Relaxed structures: NbVI6

In NbVI6, every I atom was replaced by Cl or Br. Each began in the structure of NbVI6, and the atoms and the lattice relaxed within its symmetry.

NbVI6 (P-31m), spin-polarized, relaxed in LDA (GPAW) (doubtful):
{"group": "P-31m", "cell": {"a": 6.857, "c": 6.326}, "sites": [["I", "6k", 0, 0.3258, 0.2547], ["Nb", "1a", 0, 0, 0], ["V", "1b", 0, 0, 0.5]]}

NbVBr6 (P-31m), spin-polarized, relaxed in rev-vdW-DF2 (VASP):
{"group": "P-31m", "cell": {"a": 6.569, "c": 5.981}, "sites": [["Br", "6k", 0, 0.3204, 0.2508], ["Nb", "1a", 0, 0, 0], ["V", "1b", 0, 0, 0.5]]}

NbVBr6 (P-31m), spin-polarized, relaxed in LDA (GPAW):
{"group": "P-31m", "cell": {"a": 6.382, "c": 5.807}, "sites": [["Br", "6k", 0, 0.3254, 0.2542], ["Nb", "1a", 0, 0, 0], ["V", "1b", 0, 0, 0.5]]}

NbVBr6 (P-31m), held on the lattice of NbVI6, spin-polarized, relaxed in r2SCAN+D3(BJ) (VASP):
{"group": "P-31m", "cell": {"a": 7.146, "c": 6.518}, "sites": [["Br", "6k", 0, 0.2874, 0.243], ["Nb", "1a", 0, 0, 0], ["V", "1b", 0, 0, 0.5]]}

NbVBr6 (P-31m), held on the lattice of NbVI6, spin-polarized, relaxed in rev-vdW-DF2 (VASP) (doubtful):
{"group": "P-31m", "cell": {"a": 7.057, "c": 6.428}, "sites": [["Br", "6k", 0, 0.2897, 0.2511], ["Nb", "1a", 0, 0, 0], ["V", "1b", 0, 0, 0.5]]}

NbVBr6 (P-31m), held on the lattice of NbVI6, spin-polarized, relaxed in LDA (GPAW) (doubtful):
{"group": "P-31m", "cell": {"a": 6.859, "c": 6.326}, "sites": [["Br", "6k", 0, 0.2917, 0.2538], ["Nb", "1a", 0, 0, 0], ["V", "1b", 0, 0, 0.5]]}
